Relaxed surfaces of B2S3 (P-6c2)

Miller indices refer to the conventional cell with roughly a = 14.4 Å, c = 7.3 Å. A slab's termination, or an adsorbate's site, needn't be the most stable one. Unless it was free, the lattice is the bulk crystal's, which may come from another functional.

A (0001) slab (56 B and 84 S atoms), relaxed in r2SCAN+rVV10:
140
Lattice="14.3864 0 0 -7.1932 12.4589 0 0 0 24.6002" pbc="T T F"
S -1.372 7.109 6.537
S 1.722 7.716 6.537
S -0.35 10.093 6.537
B 0 8.306 6.558
S 5.814 2.967 6.694
S 8.91 3.552 6.694
B 7.193 4.153 6.69
B 2.05 5.935 6.736
S 6.855 5.94 6.694
B -3.078 7.716 6.736
B 1.028 11.267 6.736
B 3.085 0.599 6.849
S 7.892 0.596 6.817
B 6.169 1.186 6.795
S -0.348 1.77 6.818
B 12.325 2.373 6.849
B 1.021 2.972 6.834
B 10.274 4.749 6.795
S 0.667 4.756 6.804
S 3.763 5.327 6.817
B 5.136 6.523 6.795
S 9.925 6.537 6.817
S -3.408 9.504 6.804
B 6.169 9.488 6.849
B -5.13 10.089 6.834
S 2.741 10.658 6.804
S 5.835 11.273 6.818
S -5.487 11.875 6.818
B 4.109 11.857 6.834
S 10.946 1.182 6.863
S 2.744 2.389 6.863
S -2.394 4.162 6.887
S 4.786 8.305 6.887
S 7.89 8.888 6.863
S -2.392 12.452 6.887
S 8.57 2.964 10.433
S 5.476 3.555 10.433
B 7.193 4.153 10.435
S 7.534 5.939 10.433
S 1.369 7.107 10.379
S -1.723 7.72 10.379
B 0 8.306 10.386
S 0.354 10.091 10.379
S 6.487 0.598 10.482
B 11.298 0.604 10.487
S 3.443 1.175 10.495
B 8.212 1.184 10.463
S 0.357 1.767 10.487
B 2.067 2.372 10.487
S 11.647 2.394 10.495
B -1.014 2.97 10.49
S 2.395 4.162 10.489
S -0.662 4.752 10.481
B 4.112 4.755 10.463
S 10.625 5.319 10.482
B -2.048 5.928 10.45
S 4.468 6.542 10.482
B 9.255 6.52 10.463
B 3.083 7.721 10.45
S -4.786 8.304 10.489
S 6.489 8.89 10.495
S 3.408 9.51 10.481
B 8.214 9.483 10.487
B 5.129 10.096 10.49
S -2.747 10.656 10.481
S -5.842 11.266 10.487
B -1.035 11.269 10.45
B -4.114 11.853 10.49
S 5.484 11.885 10.487
S 2.391 12.452 10.489
B 3.088 0.604 14.113
S 7.899 0.598 14.118
B 6.174 1.184 14.137
S 10.943 1.175 14.105
S -0.357 1.767 14.113
S 2.739 2.394 14.105
B 12.319 2.372 14.113
B 1.014 2.97 14.11
S -2.395 4.162 14.111
S 0.662 4.752 14.119
B 10.274 4.755 14.137
S 3.761 5.319 14.118
B 5.132 6.52 14.137
S 9.919 6.542 14.118
S 4.786 8.304 14.111
S 7.897 8.89 14.105
S -3.408 9.51 14.119
B 6.173 9.483 14.113
B -5.129 10.096 14.11
S 2.747 10.656 14.119
S 5.842 11.266 14.113
S -5.484 11.885 14.113
B 4.114 11.853 14.11
S -2.391 12.452 14.111
S 5.817 2.964 14.167
S 8.911 3.555 14.167
B 7.193 4.153 14.166
B 2.048 5.928 14.15
S 6.852 5.939 14.167
S -1.369 7.107 14.221
B -3.083 7.721 14.15
S 1.723 7.72 14.221
B 0 8.306 14.214
S -0.354 10.091 14.221
B 1.035 11.269 14.15
S 3.441 1.182 17.737
S 11.642 2.389 17.737
S 2.394 4.162 17.713
S -4.786 8.305 17.713
S 6.497 8.888 17.737
S 2.392 12.452 17.713
S 6.495 0.596 17.783
B 11.301 0.599 17.751
B 8.217 1.186 17.805
S 0.348 1.77 17.782
B 2.061 2.373 17.751
B -1.021 2.972 17.766
B 4.112 4.749 17.805
S -0.667 4.756 17.796
S 10.623 5.327 17.783
S 4.462 6.537 17.783
B 9.25 6.523 17.805
S 3.408 9.504 17.796
B 8.217 9.488 17.751
B 5.13 10.089 17.766
S -2.741 10.658 17.796
S -5.835 11.273 17.782
B -4.109 11.857 17.766
S 5.487 11.875 17.782
S 8.572 2.967 17.906
S 5.476 3.552 17.906
B 7.193 4.153 17.91
B -2.05 5.935 17.864
S 7.531 5.94 17.906
B 3.078 7.716 17.864
B -1.028 11.267 17.864
B 0 8.306 18.042
S 1.372 7.109 18.063
S -1.722 7.716 18.063
S 0.35 10.093 18.063
